Relaxed structures: Cmmm Ta5B6(010) on Pm-3m TbHg(110)

6 cells of Ta5B6(010) on 3 of TbHg(110), with [001] along [1-11]; the film is strained by −2.5% and −3.9% in the plane and +2.0% along its normal. The learned potential PET-MAD placed the film on the substrate, for up to three pairs of terminations. DFT then relaxed up to 6 Å on each side of the interface, with the rest of the substrate held and the rest of the film rigid, and the same atoms of each slab alone.

The interface (72 B, 15 Hg, 60 Ta and 15 Tb atoms), relaxed in r2SCAN+rVV10:
162
Lattice="3.6946 5.225 0 -7.3893 5.225 0 0 0 48" pbc="T T F"
Hg -1.853 2.604 6.908
Hg 1.842 2.604 6.908
Tb -3.698 5.214 6.934
Tb -0.003 5.214 6.934
Hg -1.853 7.829 6.908
Tb -3.698 10.439 6.934
Tb 0.003 2.603 9.538
Hg -5.544 5.221 9.511
Hg -1.85 5.221 9.511
Hg 1.845 5.221 9.511
Tb -3.692 7.828 9.538
Tb 0.002 7.828 9.538
Tb 0 0 12.146
Hg -1.847 2.612 12.146
Hg 1.847 2.612 12.146
Tb -3.695 5.225 12.146
Tb 0 5.225 12.146
Hg -1.847 7.838 12.146
Hg -5.569 5.145 14.632
Hg 1.872 5.277 14.636
Tb -3.689 2.616 14.712
Hg -1.847 5.227 14.708
Tb 0.029 2.671 14.814
Tb -3.751 7.755 14.808
Hg -1.95 2.489 17.248
Tb -7.356 5.245 17.245
Hg -1.778 7.913 17.202
Tb -0.059 5.177 17.437
Tb -3.649 5.216 17.476
Hg -5.498 7.852 17.465
B -1.216 0.91 19.286
B -3.646 2.668 19.297
B -6.044 4.387 19.279
B 0.649 3.566 19.356
B -1.799 5.267 19.368
B -4.227 6.957 19.363
Ta -6.401 6.556 20.13
Ta -4.567 9.19 20.138
Ta -1.477 3.116 20.162
Ta -2.105 7.415 20.176
Ta -3.94 4.835 20.334
Ta 0.362 5.697 20.306
B -1.166 0.926 21.058
B -3.637 2.651 21.09
B 0.676 3.511 21.096
B -6.109 4.376 21.059
B -1.788 5.266 21.116
B -4.256 7.016 21.105
B -7.332 5.264 22.027
B -2.394 1.793 22.076
B -4.882 3.508 22.084
B -0.561 4.381 22.09
B -3.014 6.151 22.102
B -5.485 7.877 22.063
Ta -0.245 2.209 22.824
Ta 1.61 4.83 22.83
Ta -5.191 5.699 22.835
Ta -3.336 8.32 22.829
Ta -2.712 3.955 22.851
Ta -0.864 6.574 22.851
Ta -2.405 1.781 24.675
Ta -4.869 3.523 24.675
Ta -0.558 4.394 24.675
Ta -7.332 5.264 24.675
Ta -3.021 6.135 24.675
Ta -5.484 7.877 24.675
B -0.25 2.216 25.449
B -2.713 3.958 25.449
B 1.598 4.829 25.449
B -5.176 5.7 25.449
B -0.865 6.57 25.449
B -3.328 8.312 25.449
B -1.481 3.088 26.479
B -3.944 4.829 26.479
B 0.366 5.7 26.479
B -6.407 6.571 26.479
B -2.097 7.442 26.479
B -4.56 9.183 26.479
Ta -1.173 0.91 27.253
Ta -3.636 2.652 27.253
Ta 0.674 3.523 27.253
Ta -6.099 4.393 27.253
Ta -1.789 5.264 27.253
Ta -4.252 7.006 27.253
Ta -1.482 3.087 29.095
Ta -3.945 4.829 29.095
Ta 0.365 5.7 29.095
Ta -6.408 6.571 29.095
Ta -2.098 7.441 29.095
Ta -4.561 9.183 29.095
B -1.173 0.91 29.848
B -3.637 2.651 29.848
B 0.674 3.522 29.848
B -6.1 4.393 29.848
B -1.789 5.264 29.848
B -4.252 7.006 29.848
B -2.405 1.781 30.812
B -4.868 3.523 30.812
B -0.558 4.394 30.812
B -7.331 5.264 30.812
B -3.021 6.135 30.812
B -5.484 7.877 30.812
Ta -0.249 2.217 31.73
Ta -2.712 3.959 31.73
Ta 1.598 4.83 31.73
Ta -5.175 5.7 31.73
Ta -0.865 6.571 31.73
Ta -3.328 8.313 31.73
B -2.405 1.781 32.647
B -4.868 3.523 32.647
B -0.557 4.394 32.647
B -7.331 5.264 32.647
B -3.021 6.135 32.647
B -5.484 7.877 32.647
B -1.174 0.91 33.612
B -3.637 2.652 33.612
B 0.674 3.523 33.612
B -6.1 4.393 33.612
B -1.789 5.264 33.612
B -4.252 7.006 33.612
Ta -1.481 3.087 34.364
Ta -3.945 4.829 34.364
Ta 0.366 5.699 34.364
Ta -6.408 6.57 34.364
Ta -2.097 7.441 34.364
Ta -4.56 9.183 34.364
Ta -1.174 0.91 36.2
Ta -3.637 2.651 36.2
Ta 0.673 3.522 36.2
Ta -6.1 4.393 36.2
Ta -1.79 5.264 36.2
Ta -4.253 7.005 36.2
B -1.481 3.087 36.965
B -3.945 4.828 36.965
B 0.366 5.699 36.965
B -6.408 6.57 36.965
B -2.097 7.441 36.965
B -4.56 9.183 36.965
B -0.25 2.216 38.006
B -2.713 3.958 38.006
B 1.597 4.828 38.006
B -5.176 5.699 38.006
B -0.866 6.57 38.006
B -3.329 8.312 38.006
Ta -2.405 1.78 38.733
Ta -4.867 3.521 38.733
Ta -0.557 4.392 38.733
Ta -7.331 5.263 38.733
Ta -3.02 6.134 38.733
Ta -5.483 7.876 38.733
Ta -0.246 2.215 40.643
Ta -2.709 3.957 40.643
Ta 1.602 4.827 40.643
Ta -5.172 5.698 40.643
Ta -0.861 6.569 40.643
Ta -3.325 8.311 40.643
B -2.4 1.78 41.089
B -4.864 3.522 41.089
B -0.553 4.392 41.089
B -7.327 5.263 41.089
B -3.016 6.134 41.089
B -5.479 7.876 41.089

The slab of Pm-3m TbHg(110) alone (15 Hg and 15 Tb atoms), relaxed in r2SCAN+rVV10:
30
Lattice="3.6946 5.225 0 -7.3893 5.225 0 0 0 24" pbc="T T F"
Hg -1.853 2.604 6.759
Hg 1.842 2.604 6.759
Tb -3.698 5.214 6.785
Tb -0.003 5.214 6.785
Hg -1.853 7.829 6.759
Tb -3.698 10.439 6.785
Tb 0.003 2.603 9.389
Hg -5.544 5.221 9.362
Hg -1.85 5.221 9.362
Hg 1.845 5.221 9.362
Tb -3.692 7.828 9.389
Tb 0.002 7.828 9.389
Tb 0 0 11.997
Hg -1.847 2.612 11.997
Hg 1.847 2.612 11.997
Tb -3.695 5.225 11.997
Tb 0 5.225 11.997
Hg -1.847 7.838 11.997
Tb -3.695 2.613 14.557
Tb 0 2.613 14.557
Hg -5.543 5.226 14.641
Hg -1.848 5.226 14.641
Hg 1.847 5.226 14.641
Tb -3.695 7.838 14.557
Tb 0 0.001 17.146
Hg -1.847 2.613 17.089
Hg 1.847 2.613 17.089
Tb -3.695 5.226 17.146
Tb 0 5.226 17.146
Hg -1.847 7.838 17.089

The strained slab of Cmmm Ta5B6(010) alone (72 B and 60 Ta atoms), relaxed in r2SCAN+rVV10:
132
Lattice="3.6946 5.225 0 -7.3893 5.225 0 0 0 35.84" pbc="T T F"
B -1.173 0.903 7.077
B -3.636 2.645 7.077
B 0.674 3.516 7.077
B -6.099 4.387 7.077
B -1.789 5.257 7.077
B -4.252 6.999 7.077
Ta -1.481 3.08 7.838
Ta -3.944 4.822 7.838
Ta 0.367 5.693 7.838
Ta -6.407 6.564 7.838
Ta -2.096 7.435 7.838
Ta -4.56 9.176 7.838
B -1.173 0.903 8.802
B -3.636 2.645 8.802
B 0.674 3.516 8.802
B -6.099 4.387 8.802
B -1.789 5.257 8.802
B -4.252 6.999 8.802
B -2.404 1.774 9.772
B -4.867 3.516 9.772
B -0.557 4.387 9.772
B -7.33 5.258 9.772
B -3.02 6.128 9.772
B -5.483 7.87 9.772
Ta -0.249 2.21 10.523
Ta -2.712 3.951 10.523
Ta 1.598 4.822 10.523
Ta -5.175 5.693 10.523
Ta -0.865 6.564 10.523
Ta -3.328 8.306 10.523
Ta -2.404 1.774 12.359
Ta -4.867 3.516 12.359
Ta -0.557 4.387 12.359
Ta -7.33 5.258 12.359
Ta -3.02 6.128 12.359
Ta -5.483 7.87 12.359
B -0.248 2.209 13.133
B -2.712 3.951 13.133
B 1.599 4.822 13.133
B -5.175 5.692 13.133
B -0.864 6.563 13.133
B -3.327 8.305 13.133
B -1.48 3.081 14.163
B -3.943 4.822 14.163
B 0.367 5.693 14.163
B -6.406 6.564 14.163
B -2.096 7.435 14.163
B -4.559 9.176 14.163
Ta -1.172 0.903 14.936
Ta -3.635 2.645 14.936
Ta 0.675 3.516 14.936
Ta -6.098 4.386 14.936
Ta -1.788 5.257 14.936
Ta -4.251 6.999 14.936
Ta -1.481 3.08 16.778
Ta -3.944 4.822 16.778
Ta 0.366 5.693 16.778
Ta -6.407 6.564 16.778
Ta -2.097 7.434 16.778
Ta -4.56 9.176 16.778
B -1.172 0.903 17.532
B -3.635 2.644 17.532
B 0.675 3.515 17.532
B -6.098 4.386 17.532
B -1.788 5.257 17.532
B -4.251 6.999 17.532
B -2.404 1.774 18.496
B -4.867 3.516 18.496
B -0.556 4.387 18.496
B -7.33 5.257 18.496
B -3.019 6.128 18.496
B -5.482 7.87 18.496
Ta -0.248 2.21 19.414
Ta -2.711 3.952 19.414
Ta 1.6 4.823 19.414
Ta -5.174 5.693 19.414
Ta -0.863 6.564 19.414
Ta -3.327 8.306 19.414
B -2.403 1.774 20.33
B -4.867 3.516 20.33
B -0.556 4.387 20.33
B -7.33 5.258 20.33
B -3.019 6.128 20.33
B -5.482 7.87 20.33
B -1.172 0.903 21.295
B -3.635 2.645 21.295
B 0.675 3.515 21.295
B -6.099 4.386 21.295
B -1.788 5.257 21.295
B -4.251 6.999 21.295
Ta -1.48 3.08 22.048
Ta -3.943 4.822 22.048
Ta 0.367 5.692 22.048
Ta -6.406 6.563 22.048
Ta -2.096 7.434 22.048
Ta -4.559 9.176 22.048
Ta -1.173 0.903 23.884
Ta -3.636 2.644 23.884
Ta 0.675 3.515 23.884
Ta -6.099 4.386 23.884
Ta -1.788 5.257 23.884
Ta -4.252 6.998 23.884
B -1.48 3.08 24.648
B -3.943 4.821 24.648
B 0.367 5.692 24.648
B -6.406 6.563 24.648
B -2.096 7.434 24.648
B -4.559 9.175 24.648
B -0.249 2.209 25.689
B -2.712 3.951 25.689
B 1.598 4.821 25.689
B -5.175 5.692 25.689
B -0.865 6.563 25.689
B -3.328 8.305 25.689
Ta -2.403 1.773 26.417
Ta -4.866 3.514 26.417
Ta -0.556 4.385 26.417
Ta -7.329 5.256 26.417
Ta -3.019 6.127 26.417
Ta -5.482 7.869 26.417
Ta -0.244 2.208 28.327
Ta -2.708 3.95 28.327
Ta 1.603 4.82 28.327
Ta -5.171 5.691 28.327
Ta -0.86 6.562 28.327
Ta -3.323 8.304 28.327
B -2.399 1.773 28.772
B -4.862 3.515 28.772
B -0.552 4.385 28.772
B -7.325 5.256 28.772
B -3.015 6.127 28.772
B -5.478 7.869 28.772

The interface (72 B, 15 Hg, 60 Ta and 15 Tb atoms), relaxed in r2SCAN+rVV10:
162
Lattice="3.6946 5.225 0 -7.3893 5.225 0 0 0 48" pbc="T T F"
Hg -1.853 2.604 6.764
Hg 1.842 2.604 6.764
Tb -3.698 5.214 6.79
Tb -0.003 5.214 6.79
Hg -1.853 7.829 6.764
Tb -3.698 10.439 6.79
Tb 0.003 2.603 9.394
Hg -5.544 5.221 9.367
Hg -1.85 5.221 9.367
Hg 1.845 5.221 9.367
Tb -3.692 7.828 9.394
Tb 0.002 7.828 9.394
Tb 0 0 12.002
Hg -1.847 2.612 12.002
Hg 1.847 2.612 12.002
Tb -3.695 5.225 12.002
Tb 0 5.225 12.002
Hg -1.847 7.838 12.002
Hg -1.843 5.25 14.495
Hg 1.846 5.211 14.497
Tb -3.654 2.649 14.63
Tb -0.032 2.582 14.633
Hg -5.538 5.224 14.56
Tb -3.692 7.843 14.614
Hg 1.819 2.643 17.146
Tb 0.005 5.227 17.094
Hg -1.805 7.821 17.137
Tb -3.649 5.316 17.234
Tb -3.726 10.382 17.233
Hg -1.841 2.624 17.272
B -0.911 3.987 19.342
B 0.966 6.543 19.32
B -5.837 7.395 19.414
B -1.494 8.372 19.39
B 3.411 4.834 19.619
B -3.356 5.701 19.617
Ta -3.667 7.879 19.775
Ta 1.276 4.37 19.903
Ta -1.222 6.166 19.894
Ta -0.583 1.793 19.975
Ta -3.054 3.517 19.979
Ta -5.515 5.269 20.016
Ta -0.9 3.965 21.822
Ta 0.955 6.572 21.818
Ta -5.818 7.446 21.845
Ta -1.516 8.315 21.84
Ta 3.41 4.826 21.89
Ta -3.354 5.71 21.889
B -0.588 1.786 22.592
B -3.051 3.525 22.592
B 1.253 4.398 22.601
B -5.514 5.267 22.602
B -1.198 6.139 22.602
B -3.666 7.88 22.64
B 0.646 0.921 23.647
B -1.82 2.655 23.626
B -4.285 4.389 23.645
B 0.028 5.268 23.632
B 2.485 3.52 23.66
B -2.428 7.016 23.658
Ta 0.332 3.094 24.421
Ta -2.123 4.832 24.428
Ta 2.179 5.704 24.428
Ta -4.589 6.574 24.436
Ta -0.276 7.442 24.421
Ta -2.743 9.187 24.436
Ta 0.644 0.914 26.273
Ta -1.819 2.655 26.273
Ta 2.491 3.526 26.273
Ta -4.282 4.397 26.273
Ta 0.028 5.268 26.273
Ta -2.435 7.01 26.273
B 0.336 3.09 27.026
B -2.127 4.832 27.026
B 2.184 5.703 27.026
B -4.59 6.574 27.026
B -0.279 7.445 27.026
B -2.742 9.186 27.026
B 1.568 2.22 27.991
B -0.895 3.962 27.991
B 3.416 4.832 27.991
B -3.358 5.703 27.991
B 0.952 6.574 27.991
B -1.511 8.316 27.991
Ta -0.586 1.785 28.908
Ta -3.049 3.527 28.908
Ta 1.261 4.398 28.908
Ta -5.512 5.269 28.908
Ta -1.202 6.139 28.908
Ta -3.665 7.881 28.908
B 1.568 2.22 29.825
B -0.895 3.962 29.825
B 3.416 4.833 29.825
B -3.358 5.703 29.825
B 0.953 6.574 29.825
B -1.51 8.316 29.825
B 0.336 3.091 30.79
B -2.127 4.832 30.79
B 2.184 5.703 30.79
B -4.59 6.574 30.79
B -0.279 7.445 30.79
B -2.742 9.187 30.79
Ta 0.644 0.913 31.543
Ta -1.819 2.655 31.543
Ta 2.492 3.526 31.543
Ta -4.282 4.397 31.543
Ta 0.029 5.268 31.543
Ta -2.434 7.009 31.543
Ta 0.336 3.091 33.385
Ta -2.127 4.833 33.385
Ta 2.183 5.703 33.385
Ta -4.59 6.574 33.385
Ta -0.28 7.445 33.385
Ta -2.743 9.187 33.385
B 0.645 0.913 34.159
B -1.819 2.655 34.159
B 2.492 3.526 34.159
B -4.282 4.397 34.159
B 0.029 5.268 34.159
B -2.434 7.009 34.159
B -0.587 1.785 35.189
B -3.05 3.526 35.189
B 1.26 4.397 35.189
B -5.513 5.268 35.189
B -1.203 6.139 35.189
B -3.666 7.881 35.189
Ta 1.568 2.22 35.962
Ta -0.895 3.962 35.962
Ta 3.416 4.832 35.962
Ta -3.358 5.703 35.962
Ta 0.952 6.574 35.962
Ta -1.511 8.316 35.962
Ta -0.589 1.783 37.804
Ta -3.052 3.524 37.804
Ta 1.258 4.395 37.804
Ta -5.515 5.266 37.804
Ta -1.205 6.137 37.804
Ta -3.668 7.879 37.804
B 1.566 2.219 38.561
B -0.897 3.961 38.561
B 3.413 4.832 38.561
B -3.361 5.702 38.561
B 0.95 6.573 38.561
B -1.513 8.315 38.561
B 0.335 3.089 39.51
B -2.128 4.83 39.51
B 2.182 5.701 39.51
B -4.591 6.572 39.51
B -0.281 7.443 39.51
B -2.744 9.185 39.51
Ta 0.644 0.912 40.49
Ta -1.819 2.654 40.49
Ta 2.491 3.524 40.49
Ta -4.283 4.395 40.49
Ta 0.028 5.266 40.49
Ta -2.435 7.008 40.49
B 0.335 3.092 41.256
B -2.128 4.833 41.256
B 2.183 5.704 41.256
B -4.591 6.575 41.256
B -0.28 7.446 41.256
B -2.743 9.187 41.256

The strained slab of Cmmm Ta5B6(010) alone (72 B and 60 Ta atoms), relaxed in r2SCAN+rVV10:
132
Lattice="3.6946 5.225 0 -7.3893 5.225 0 0 0 35.84" pbc="T T F"
B -0.89 3.964 6.996
B -3.353 5.706 6.996
B 0.957 6.577 6.997
B -5.816 7.447 6.996
B -1.506 8.318 6.996
B -3.969 10.06 6.996
Ta -0.582 1.787 7.447
Ta -3.046 3.529 7.446
Ta 1.265 4.399 7.447
Ta -5.509 5.27 7.447
Ta -1.198 6.141 7.446
Ta -3.661 7.883 7.447
Ta 1.572 2.222 9.386
Ta -0.891 3.964 9.386
Ta 3.42 4.835 9.386
Ta -3.354 5.706 9.386
Ta 0.957 6.577 9.385
Ta -1.506 8.318 9.386
B -0.583 1.787 10.116
B -3.046 3.529 10.116
B 1.264 4.399 10.116
B -5.509 5.27 10.116
B -1.199 6.141 10.116
B -3.662 7.883 10.116
B 0.649 0.916 11.168
B -1.814 2.658 11.168
B 2.496 3.529 11.168
B -4.277 4.399 11.168
B 0.033 5.27 11.168
B -2.43 7.012 11.168
Ta 0.341 3.093 11.947
Ta -2.122 4.835 11.947
Ta 2.188 5.706 11.947
Ta -4.585 6.576 11.947
Ta -0.275 7.447 11.947
Ta -2.738 9.189 11.947
Ta 0.649 0.916 13.791
Ta -1.814 2.658 13.791
Ta 2.496 3.529 13.791
Ta -4.277 4.399 13.791
Ta 0.033 5.27 13.791
Ta -2.43 7.012 13.791
B 0.341 3.093 14.544
B -2.122 4.835 14.544
B 2.189 5.705 14.544
B -4.585 6.576 14.544
B -0.274 7.447 14.544
B -2.737 9.189 14.544
B -0.89 3.964 15.508
B -3.353 5.706 15.508
B 0.957 6.577 15.508
B -5.816 7.447 15.508
B -1.506 8.318 15.508
B -3.969 10.06 15.508
Ta -0.581 1.788 16.426
Ta -3.044 3.529 16.426
Ta 1.266 4.4 16.426
Ta -5.507 5.271 16.426
Ta -1.197 6.142 16.426
Ta -3.66 7.884 16.426
B -0.89 3.964 17.343
B -3.353 5.706 17.343
B 0.958 6.577 17.343
B -5.816 7.448 17.343
B -1.505 8.318 17.343
B -3.969 10.06 17.343
B 0.341 3.093 18.308
B -2.122 4.835 18.308
B 2.189 5.706 18.308
B -4.585 6.577 18.308
B -0.274 7.447 18.308
B -2.737 9.189 18.308
Ta -1.814 2.658 19.061
Ta -4.277 4.399 19.061
Ta 0.034 5.27 19.061
Ta -6.74 6.141 19.061
Ta -2.429 7.012 19.061
Ta -4.893 8.753 19.061
Ta 0.341 3.093 20.903
Ta -2.122 4.835 20.903
Ta 2.188 5.706 20.903
Ta -4.585 6.577 20.903
Ta -0.275 7.448 20.903
Ta -2.738 9.189 20.903
B -1.813 2.658 21.676
B -4.277 4.399 21.676
B 0.034 5.27 21.676
B -6.74 6.141 21.676
B -2.429 7.012 21.676
B -4.892 8.753 21.676
B -0.582 1.787 22.707
B -3.045 3.529 22.707
B 1.265 4.4 22.707
B -5.508 5.271 22.707
B -1.198 6.141 22.707
B -3.661 7.883 22.707
Ta -0.89 3.964 23.48
Ta -3.353 5.706 23.48
Ta 0.957 6.577 23.48
Ta -5.816 7.447 23.48
Ta -1.506 8.318 23.48
Ta -3.969 10.06 23.48
Ta -0.584 1.785 25.322
Ta -3.047 3.527 25.322
Ta 1.263 4.398 25.322
Ta -5.51 5.269 25.322
Ta -1.2 6.139 25.322
Ta -3.663 7.881 25.322
B 1.571 2.222 26.079
B -0.892 3.963 26.079
B 3.418 4.834 26.079
B -3.355 5.705 26.079
B 0.955 6.576 26.079
B -1.508 8.317 26.079
B 0.34 3.091 27.028
B -2.123 4.833 27.028
B 2.187 5.704 27.028
B -4.587 6.574 27.028
B -0.276 7.445 27.028
B -2.739 9.187 27.028
Ta -1.814 2.656 28.008
Ta -4.278 4.398 28.008
Ta 0.033 5.269 28.008
Ta -6.741 6.139 28.008
Ta -2.43 7.01 28.008
Ta -4.893 8.752 28.008
B 0.34 3.094 28.774
B -2.123 4.836 28.774
B 2.188 5.707 28.774
B -4.586 6.577 28.774
B -0.275 7.448 28.774
B -2.738 9.19 28.774

The interface (72 B, 15 Hg, 60 Ta and 15 Tb atoms), relaxed in r2SCAN+rVV10:
162
Lattice="3.6946 5.225 0 -7.3893 5.225 0 0 0 48" pbc="T T F"
Hg -1.853 2.604 6.918
Hg 1.842 2.604 6.918
Tb -3.698 5.214 6.944
Tb -0.003 5.214 6.944
Hg -1.853 7.829 6.918
Tb -3.698 10.439 6.944
Tb 0.003 2.603 9.548
Hg -5.544 5.221 9.521
Hg -1.85 5.221 9.521
Hg 1.845 5.221 9.521
Tb -3.692 7.828 9.548
Tb 0.002 7.828 9.548
Tb 0 0 12.156
Hg -1.847 2.612 12.156
Hg 1.847 2.612 12.156
Tb -3.695 5.225 12.156
Tb 0 5.225 12.156
Hg -1.847 7.838 12.156
Hg -5.545 5.217 14.647
Hg -1.85 5.238 14.705
Hg 1.852 5.237 14.651
Tb -3.693 2.617 14.779
Tb 0.027 2.653 14.787
Tb -3.729 7.816 14.785
Tb 0.007 0.038 17.255
Hg -1.777 2.64 17.331
Hg -1.913 7.861 17.314
Hg 1.854 2.632 17.404
Tb -3.75 5.128 17.389
Tb 0.061 5.353 17.387
B 2.725 3.922 19.462
B -6.493 6.479 19.507
B -1.574 3.058 19.6
B -2.202 7.324 19.564
B -4.044 4.763 19.773
B 0.273 5.631 19.775
Ta 2.412 6.092 20.048
Ta -0.038 7.811 20.002
Ta -2.486 9.524 20.039
Ta 0.571 3.442 20.086
Ta -4.346 6.95 20.095
Ta -1.884 5.194 20.151
Ta 0.89 1.276 21.972
Ta -1.575 3.021 22.004
Ta 2.729 3.892 21.965
Ta -4.046 4.764 22.038
Ta 0.275 5.629 22.039
Ta -2.196 7.373 21.996
B 0.58 3.452 22.723
B -1.886 5.198 22.731
B 2.43 6.066 22.727
B -4.349 6.943 22.723
B -0.038 7.81 22.731
B -2.506 9.552 22.727
B 1.81 2.586 23.704
B -0.655 4.319 23.725
B 3.656 5.196 23.705
B -3.114 6.076 23.723
B 1.199 6.944 23.723
B -1.276 8.675 23.721
Ta -0.344 2.146 24.641
Ta -2.811 3.89 24.65
Ta 1.506 4.762 24.645
Ta -5.276 5.632 24.646
Ta -0.96 6.505 24.649
Ta -3.426 8.248 24.639
B 1.809 2.585 25.554
B -0.654 4.327 25.554
B 3.657 5.197 25.554
B -3.117 6.068 25.554
B 1.194 6.939 25.554
B -1.269 8.681 25.554
B 0.578 3.455 26.519
B -1.886 5.197 26.519
B 2.425 6.068 26.519
B -4.349 6.939 26.519
B -0.038 7.81 26.519
B -2.501 9.551 26.519
Ta 0.886 1.278 27.271
Ta -1.577 3.02 27.271
Ta 2.733 3.891 27.271
Ta -4.041 4.761 27.271
Ta 0.27 5.632 27.271
Ta -2.193 7.374 27.271
Ta 0.577 3.456 29.114
Ta -1.886 5.198 29.114
Ta 2.424 6.068 29.114
Ta -4.349 6.939 29.114
Ta -0.039 7.81 29.114
Ta -2.502 9.552 29.114
B 0.886 1.278 29.887
B -1.577 3.02 29.887
B 2.733 3.891 29.887
B -4.04 4.762 29.887
B 0.27 5.633 29.887
B -2.193 7.374 29.887
B -0.346 2.15 30.918
B -2.809 3.891 30.918
B 1.502 4.762 30.918
B -5.272 5.633 30.918
B -0.962 6.504 30.918
B -3.425 8.246 30.918
Ta 1.809 2.585 31.691
Ta -0.654 4.326 31.691
Ta 3.657 5.197 31.691
Ta -3.117 6.068 31.691
Ta 1.194 6.939 31.691
Ta -1.27 8.681 31.691
Ta -0.347 2.149 33.533
Ta -2.81 3.891 33.533
Ta 1.501 4.762 33.533
Ta -5.273 5.633 33.533
Ta -0.962 6.504 33.533
Ta -3.426 8.245 33.533
B 1.809 2.585 34.286
B -0.654 4.326 34.286
B 3.656 5.197 34.286
B -3.117 6.068 34.286
B 1.193 6.939 34.286
B -1.27 8.68 34.286
B 0.578 3.456 35.25
B -1.885 5.197 35.25
B 2.425 6.068 35.25
B -4.348 6.939 35.25
B -0.038 7.81 35.25
B -2.501 9.552 35.25
Ta 0.886 1.279 36.168
Ta -1.577 3.021 36.168
Ta 2.734 3.892 36.168
Ta -4.04 4.763 36.168
Ta 0.271 5.633 36.168
Ta -2.192 7.375 36.168
B 0.578 3.456 37.064
B -1.885 5.197 37.064
B 2.425 6.068 37.064
B -4.348 6.939 37.064
B -0.038 7.81 37.064
B -2.501 9.552 37.064
B 1.81 2.585 38.059
B -0.653 4.327 38.059
B 3.657 5.197 38.059
B -3.116 6.068 38.059
B 1.194 6.939 38.059
B -1.269 8.681 38.059
Ta -0.344 2.149 38.757
Ta -2.807 3.891 38.757
Ta 1.503 4.761 38.757
Ta -5.271 5.632 38.757
Ta -0.96 6.503 38.757
Ta -3.423 8.245 38.757
Ta 1.815 2.583 40.661
Ta -0.648 4.325 40.661
Ta 3.662 5.196 40.661
Ta -3.111 6.067 40.661
Ta 1.199 6.937 40.661
Ta -1.264 8.679 40.661
B -0.34 2.148 41.118
B -2.803 3.89 41.118
B 1.507 4.761 41.118
B -5.266 5.631 41.118
B -0.956 6.502 41.118
B -3.419 8.244 41.118

The strained slab of Cmmm Ta5B6(010) alone (72 B and 60 Ta atoms), relaxed in r2SCAN+rVV10:
132
Lattice="3.6946 5.225 0 -7.3893 5.225 0 0 0 34.56" pbc="T T F"
B 0.885 1.283 6.493
B -1.579 3.025 6.49
B 2.731 3.896 6.492
B -4.042 4.767 6.493
B 0.269 5.637 6.493
B -2.194 7.379 6.49
Ta 0.577 3.46 6.927
Ta -1.887 5.202 6.925
Ta 2.424 6.073 6.927
Ta -4.35 6.944 6.927
Ta -0.039 7.814 6.925
Ta -2.503 9.556 6.927
Ta 0.884 1.283 8.882
Ta -1.579 3.025 8.882
Ta 2.732 3.896 8.882
Ta -4.042 4.767 8.882
Ta 0.269 5.638 8.882
Ta -2.195 7.379 8.882
B 0.576 3.46 9.596
B -1.887 5.202 9.597
B 2.424 6.073 9.596
B -4.35 6.944 9.596
B -0.039 7.815 9.597
B -2.502 9.556 9.596
B 1.808 2.59 10.588
B -0.655 4.331 10.588
B 3.655 5.202 10.588
B -3.118 6.073 10.588
B 1.192 6.944 10.588
B -1.271 8.685 10.588
Ta -0.347 2.154 11.515
Ta -2.81 3.896 11.515
Ta 1.5 4.767 11.515
Ta -5.273 5.638 11.515
Ta -0.963 6.508 11.515
Ta -3.426 8.25 11.515
B 1.808 2.59 12.426
B -0.655 4.331 12.426
B 3.655 5.202 12.426
B -3.118 6.073 12.426
B 1.192 6.944 12.426
B -1.271 8.686 12.426
B 0.576 3.46 13.391
B -1.887 5.202 13.391
B 2.423 6.073 13.391
B -4.35 6.944 13.391
B -0.04 7.814 13.391
B -2.503 9.556 13.391
Ta 0.884 1.283 14.144
Ta -1.579 3.025 14.144
Ta 2.731 3.895 14.144
Ta -4.042 4.766 14.144
Ta 0.268 5.637 14.144
Ta -2.195 7.379 14.144
Ta 0.576 3.461 15.986
Ta -1.887 5.202 15.986
Ta 2.423 6.073 15.986
Ta -4.351 6.944 15.986
Ta -0.04 7.815 15.986
Ta -2.503 9.556 15.986
B 0.884 1.283 16.76
B -1.579 3.025 16.76
B 2.732 3.896 16.76
B -4.042 4.766 16.76
B 0.268 5.637 16.76
B -2.195 7.379 16.76
B -0.347 2.154 17.79
B -2.81 3.896 17.79
B 1.5 4.767 17.79
B -5.274 5.638 17.79
B -0.963 6.509 17.79
B -3.426 8.25 17.79
Ta 1.808 2.589 18.563
Ta -0.655 4.331 18.563
Ta 3.655 5.202 18.563
Ta -3.118 6.073 18.563
Ta 1.192 6.944 18.563
Ta -1.271 8.685 18.563
Ta -0.348 2.154 20.405
Ta -2.811 3.896 20.405
Ta 1.499 4.767 20.405
Ta -5.274 5.637 20.405
Ta -0.964 6.508 20.405
Ta -3.427 8.25 20.405
B 1.808 2.589 21.159
B -0.655 4.331 21.159
B 3.655 5.202 21.159
B -3.119 6.073 21.159
B 1.192 6.943 21.159
B -1.271 8.685 21.159
B 0.576 3.46 22.122
B -1.887 5.202 22.122
B 2.424 6.073 22.122
B -4.35 6.944 22.122
B -0.039 7.815 22.122
B -2.502 9.556 22.122
Ta 0.885 1.284 23.04
Ta -1.578 3.026 23.04
Ta 2.732 3.897 23.04
Ta -4.041 4.767 23.04
Ta 0.269 5.638 23.04
Ta -2.194 7.38 23.04
B 0.577 3.46 23.936
B -1.886 5.202 23.936
B 2.424 6.073 23.936
B -4.349 6.944 23.936
B -0.039 7.815 23.936
B -2.502 9.556 23.936
B 1.808 2.59 24.932
B -0.655 4.331 24.932
B 3.656 5.202 24.932
B -3.118 6.073 24.932
B 1.193 6.944 24.932
B -1.27 8.685 24.932
Ta -0.346 2.154 25.63
Ta -2.809 3.895 25.63
Ta 1.502 4.766 25.63
Ta -5.272 5.637 25.63
Ta -0.962 6.508 25.63
Ta -3.425 8.249 25.63
Ta 1.813 2.588 27.533
Ta -0.65 4.33 27.533
Ta 3.66 5.2 27.533
Ta -3.113 6.071 27.533
Ta 1.197 6.942 27.533
Ta -1.266 8.684 27.533
B -0.342 2.153 27.991
B -2.805 3.894 27.991
B 1.506 4.765 27.991
B -5.268 5.636 27.991
B -0.958 6.507 27.991
B -3.421 8.249 27.991
